Relaxed structures: Fm-3m Cu(111) on P6/mmm SrPd5(0001)

13 cells of Cu(111) on 3 of SrPd5(0001), with [13-4] along [1-100]; the film is strained by +2.5% and +2.5% in the plane and −1.7% along its normal. The learned potential PET-MAD placed the film on the substrate, for up to three pairs of terminations. DFT then relaxed up to 6 Å on each side of the interface, with the rest of the substrate held and the rest of the film rigid, and the same atoms of each slab alone.

The interface (Cu78Pd45Sr9), relaxed in r2SCAN+rVV10:
132
Lattice="0 9.3312 0 -8.081 -4.6656 0 0 0 38.4" pbc="T T F"
Pd -5.386 -3.104 7.69
Pd -2.693 -1.55 7.691
Pd -8.08 1.562 7.69
Pd -2.693 1.562 7.69
Pd -5.387 3.116 7.691
Pd 0.001 3.116 7.691
Sr -5.388 0.004 7.993
Sr -0.001 0.004 7.993
Sr -2.695 4.669 7.993
Pd -6.734 -2.332 9.9
Pd -4.039 -2.332 9.9
Pd -2.693 0.002 9.899
Pd -6.733 2.334 9.9
Pd -4.041 2.333 9.9
Pd -1.346 2.334 9.9
Pd -5.387 4.668 9.899
Pd 0 4.668 9.899
Pd -1.347 6.999 9.9
Pd -5.387 -3.109 12.074
Pd -2.694 -1.553 12.075
Sr -5.389 0.001 12.149
Sr -0.002 0.001 12.149
Pd -2.694 1.556 12.074
Pd -5.387 3.112 12.075
Pd 0 3.112 12.075
Sr -2.695 4.667 12.149
Pd 0 6.222 12.074
Pd -6.74 -2.33 14.248
Pd -4.039 -2.329 14.245
Pd -5.387 4.662 14.244
Pd -8.077 0.006 14.256
Pd -2.685 -0.002 14.264
Pd -6.742 2.334 14.255
Pd -4.048 2.328 14.269
Pd -1.351 2.343 14.268
Pd -1.345 6.993 14.258
Sr -5.348 0.028 16.42
Sr -0.041 0.033 16.427
Sr -2.699 4.62 16.421
Pd -5.374 6.222 16.408
Pd -8.056 -1.495 16.455
Pd -2.684 1.547 16.456
Pd -8.067 1.557 16.467
Pd -5.461 3.143 16.452
Pd -2.689 7.736 16.451
Pd -6.789 -2.498 18.614
Pd -4.166 -2.192 18.624
Pd -7.605 0.033 18.647
Pd -2.632 -0.028 18.635
Pd -4.11 2.292 18.62
Pd -1.361 2.409 18.628
Pd -7.005 2.739 18.645
Pd -5.208 4.711 18.624
Pd -1.563 6.573 18.632
Cu -5.936 -0.714 20.51
Cu -7.199 4.57 20.505
Cu -3.069 5.509 20.503
Cu -5.404 -3.1 20.72
Cu -1.559 0.617 20.744
Cu -4.112 1.052 20.739
Cu -2.456 3.041 20.736
Cu -7.987 -2.216 20.752
Cu -3.355 -1.292 20.767
Cu -6.621 1.652 20.771
Cu -4.872 3.54 20.755
Cu -0.688 4.904 20.76
Cu -0.842 7.475 20.759
Cu -6.882 -3.427 22.67
Cu -4.954 -1.663 22.677
Cu -7.45 -0.87 22.68
Cu -5.567 0.787 22.732
Cu -1.271 1.986 22.75
Cu -3.789 2.601 22.748
Cu -6.313 3.344 22.682
Cu -1.959 4.43 22.729
Cu -4.388 5.116 22.67
Cu -2.457 6.886 22.683
Cu -0.609 8.807 22.728
Cu -3.067 0.116 22.752
Cu -0.024 6.231 22.759
Cu -6.444 -2.033 24.693
Cu -2.087 -0.988 24.719
Cu -4.568 -0.262 24.733
Cu -7.058 0.476 24.732
Cu -0.23 0.85 24.73
Cu -2.719 1.551 24.739
Cu -5.23 2.27 24.717
Cu -7.701 2.994 24.733
Cu -0.84 3.367 24.721
Cu -3.361 4.057 24.73
Cu -5.841 4.782 24.692
Cu -1.481 5.843 24.733
Cu -3.961 6.557 24.695
Cu -7.882 -2.426 26.732
Cu -3.531 -1.35 26.732
Cu -6.017 -0.632 26.732
Cu -1.666 0.445 26.732
Cu -4.153 1.163 26.732
Cu -6.639 1.881 26.732
Cu -2.288 2.957 26.732
Cu -4.774 3.675 26.732
Cu -7.261 4.393 26.732
Cu -0.423 4.752 26.732
Cu -2.909 5.469 26.732
Cu -5.396 6.187 26.732
Cu -1.044 7.264 26.732
Cu -6.851 -3.509 28.733
Cu -4.986 -1.715 28.733
Cu -7.473 -0.997 28.733
Cu -3.122 0.08 28.733
Cu -5.608 0.797 28.733
Cu -1.257 1.874 28.733
Cu -3.743 2.592 28.733
Cu -6.23 3.31 28.733
Cu -1.878 4.386 28.733
Cu -4.365 5.104 28.733
Cu -0.013 6.181 28.733
Cu -2.5 6.899 28.733
Cu -0.635 8.693 28.733
Cu -6.436 -2.073 30.722
Cu -2.085 -0.996 30.722
Cu -4.572 -0.278 30.722
Cu -7.058 0.439 30.722
Cu -0.22 0.798 30.722
Cu -2.707 1.516 30.722
Cu -5.193 2.234 30.722
Cu -7.68 2.952 30.722
Cu -0.842 3.31 30.722
Cu -3.329 4.028 30.722
Cu -5.815 4.746 30.722
Cu -1.464 5.823 30.722
Cu -3.95 6.541 30.722

The strained slab of Fm-3m Cu(111) alone (Cu78), relaxed in r2SCAN+rVV10:
78
Lattice="0 9.3312 0 -8.081 -4.6656 0 0 0 23.04" pbc="T T F"
Cu -5.409 -3.105 6.531
Cu -7.895 -2.387 6.531
Cu -3.544 -1.31 6.531
Cu -6.03 -0.592 6.531
Cu -1.679 0.484 6.531
Cu -4.166 1.202 6.531
Cu -6.652 1.92 6.531
Cu -2.301 2.996 6.531
Cu -4.787 3.714 6.531
Cu -7.274 4.432 6.531
Cu -0.436 4.791 6.531
Cu -2.922 5.509 6.531
Cu -1.057 7.303 6.531
Cu -6.86 -3.464 8.519
Cu -4.995 -1.669 8.519
Cu -7.481 -0.952 8.519
Cu -3.13 0.125 8.519
Cu -5.617 0.843 8.519
Cu -1.265 1.919 8.519
Cu -3.752 2.637 8.519
Cu -6.238 3.355 8.519
Cu -1.887 4.432 8.519
Cu -4.373 5.15 8.519
Cu -0.022 6.226 8.519
Cu -2.509 6.944 8.519
Cu -0.644 8.738 8.519
Cu -6.447 -2.029 10.518
Cu -2.096 -0.952 10.518
Cu -4.582 -0.234 10.518
Cu -7.069 0.484 10.518
Cu -0.231 0.843 10.518
Cu -2.717 1.56 10.518
Cu -5.204 2.278 10.518
Cu -7.69 2.996 10.518
Cu -0.853 3.355 10.518
Cu -3.339 4.072 10.518
Cu -5.825 4.79 10.518
Cu -1.474 5.867 10.518
Cu -3.961 6.585 10.518
Cu -5.411 -3.105 12.518
Cu -7.898 -2.387 12.518
Cu -3.546 -1.311 12.518
Cu -6.033 -0.593 12.518
Cu -1.681 0.484 12.518
Cu -4.168 1.201 12.518
Cu -6.654 1.919 12.518
Cu -2.303 2.996 12.518
Cu -4.79 3.714 12.518
Cu -7.276 4.432 12.518
Cu -0.438 4.79 12.518
Cu -2.925 5.508 12.518
Cu -1.06 7.303 12.518
Cu -6.867 -3.471 14.52
Cu -5.002 -1.676 14.52
Cu -7.488 -0.958 14.52
Cu -3.137 0.118 14.52
Cu -5.623 0.836 14.52
Cu -1.272 1.913 14.52
Cu -3.758 2.631 14.52
Cu -6.245 3.348 14.52
Cu -1.894 4.425 14.52
Cu -4.38 5.143 14.52
Cu -0.029 6.22 14.52
Cu -2.515 6.937 14.52
Cu -0.65 8.732 14.52
Cu -6.452 -2.034 16.509
Cu -2.1 -0.957 16.509
Cu -4.587 -0.24 16.509
Cu -7.074 0.478 16.509
Cu -0.236 0.837 16.509
Cu -2.722 1.555 16.509
Cu -5.209 2.273 16.509
Cu -7.695 2.99 16.509
Cu -0.857 3.349 16.509
Cu -3.344 4.067 16.509
Cu -5.83 4.785 16.509
Cu -1.479 5.862 16.509
Cu -3.965 6.579 16.509

The interface (Cu78Pd45Sr9), relaxed in r2SCAN+rVV10:
132
Lattice="0 9.3312 0 -8.081 -4.6656 0 0 0 38.4" pbc="T T F"
Pd -6.736 -2.33 7.68
Pd -2.694 0.004 7.679
Pd -6.731 2.333 7.679
Pd -4.042 2.335 7.68
Pd -1.344 2.333 7.679
Pd -5.388 4.669 7.679
Pd 0 4.669 7.679
Pd -4.037 6.998 7.679
Pd -1.348 7.001 7.68
Sr -8.077 -4.662 9.78
Sr -5.383 0.004 9.78
Sr -2.69 4.67 9.78
Pd -5.384 -3.106 9.874
Pd -8.075 -1.551 9.876
Pd -2.688 -1.551 9.876
Pd -8.078 1.56 9.874
Pd -2.691 1.56 9.874
Pd -5.381 3.114 9.876
Pd -6.734 -2.334 12.04
Pd -2.694 0 12.038
Pd -6.731 2.329 12.037
Pd -4.04 2.331 12.04
Pd -1.343 2.329 12.037
Pd -5.388 4.666 12.038
Pd 0 4.666 12.038
Pd -4.037 6.994 12.037
Pd -1.346 6.997 12.04
Sr -5.386 -0.001 14.052
Sr -8.08 4.664 14.101
Sr -2.692 4.664 14.051
Pd -2.686 -1.543 14.225
Pd -2.666 1.546 14.226
Pd -8.074 1.569 14.225
Pd -5.409 3.12 14.225
Pd -0.007 3.094 14.226
Pd -5.392 6.203 14.226
Pd -6.732 -2.35 16.431
Pd -8.079 0 16.384
Pd -2.677 0.007 16.438
Pd -6.747 2.34 16.439
Pd -4.038 2.331 16.377
Pd -1.33 2.323 16.448
Pd -5.399 4.657 16.445
Pd -4.039 6.996 16.386
Pd -1.345 7.013 16.436
Sr -5.386 -0.003 17.949
Sr -2.689 4.667 17.945
Sr -8.079 4.665 18.088
Pd -2.846 -1.528 18.72
Pd -7.982 -1.428 18.722
Pd -2.768 1.667 18.726
Pd -5.319 2.962 18.718
Pd -0.056 6.103 18.725
Pd -5.251 6.218 18.727
Cu -6.585 -2.649 20.747
Cu -4.501 -1.204 20.698
Cu -6.863 -0.165 20.698
Cu -2.49 0.283 20.746
Cu -4.782 1.365 20.697
Cu -0.974 2.296 20.716
Cu -7.071 2.361 20.75
Cu -3.259 3.3 20.673
Cu -5.594 4.359 20.716
Cu -1.217 4.854 20.67
Cu -3.581 5.845 20.674
Cu -1.495 7.337 20.714
Cu -8.073 4.664 20.939
Cu -3.961 0.301 22.749
Cu -2.196 2.092 22.737
Cu -4.614 2.919 22.697
Cu -0.224 3.874 22.698
Cu -2.69 4.664 22.694
Cu -5.166 5.516 22.735
Cu -0.715 6.385 22.737
Cu -3.24 7.2 22.7
Cu -7.729 -3.205 22.82
Cu -5.839 -1.39 22.75
Cu -1.442 -0.421 22.819
Cu -6.363 1.083 22.751
Cu -6.993 3.629 22.821
Cu -4.746 -2.505 24.748
Cu -7.864 0.667 24.744
Cu -3.562 1.781 24.746
Cu -1.672 3.559 24.729
Cu -4.15 4.303 24.728
Cu -2.269 6.075 24.728
Cu -7.256 -1.804 24.77
Cu -2.91 -0.74 24.769
Cu -5.391 -0.018 24.778
Cu -1.066 1.059 24.777
Cu -6.008 2.493 24.769
Cu -6.617 5.031 24.778
Cu -0.404 7.854 24.774
Cu -6.204 -2.912 26.772
Cu -4.339 -1.118 26.772
Cu -6.825 -0.4 26.772
Cu -2.474 0.677 26.772
Cu -4.96 1.395 26.772
Cu -7.447 2.112 26.772
Cu -0.609 2.471 26.772
Cu -3.095 3.189 26.772
Cu -5.582 3.907 26.772
Cu -8.068 4.625 26.772
Cu -1.231 4.984 26.772
Cu -3.717 5.701 26.772
Cu -1.852 7.496 26.772
Cu -7.659 -3.277 28.773
Cu -5.794 -1.483 28.773
Cu -1.443 -0.406 28.773
Cu -3.929 0.311 28.773
Cu -6.416 1.029 28.773
Cu -2.064 2.106 28.773
Cu -4.551 2.824 28.773
Cu -7.037 3.542 28.773
Cu -0.2 3.9 28.773
Cu -2.686 4.618 28.773
Cu -5.173 5.336 28.773
Cu -0.821 6.413 28.773
Cu -3.308 7.13 28.773
Cu -4.758 -2.559 30.762
Cu -7.244 -1.841 30.762
Cu -2.893 -0.764 30.762
Cu -5.379 -0.046 30.762
Cu -7.866 0.671 30.762
Cu -1.028 1.03 30.762
Cu -3.515 1.748 30.762
Cu -6.001 2.466 30.762
Cu -1.65 3.542 30.762
Cu -4.136 4.26 30.762
Cu -6.623 4.978 30.762
Cu -2.271 6.055 30.762
Cu -0.406 7.849 30.762
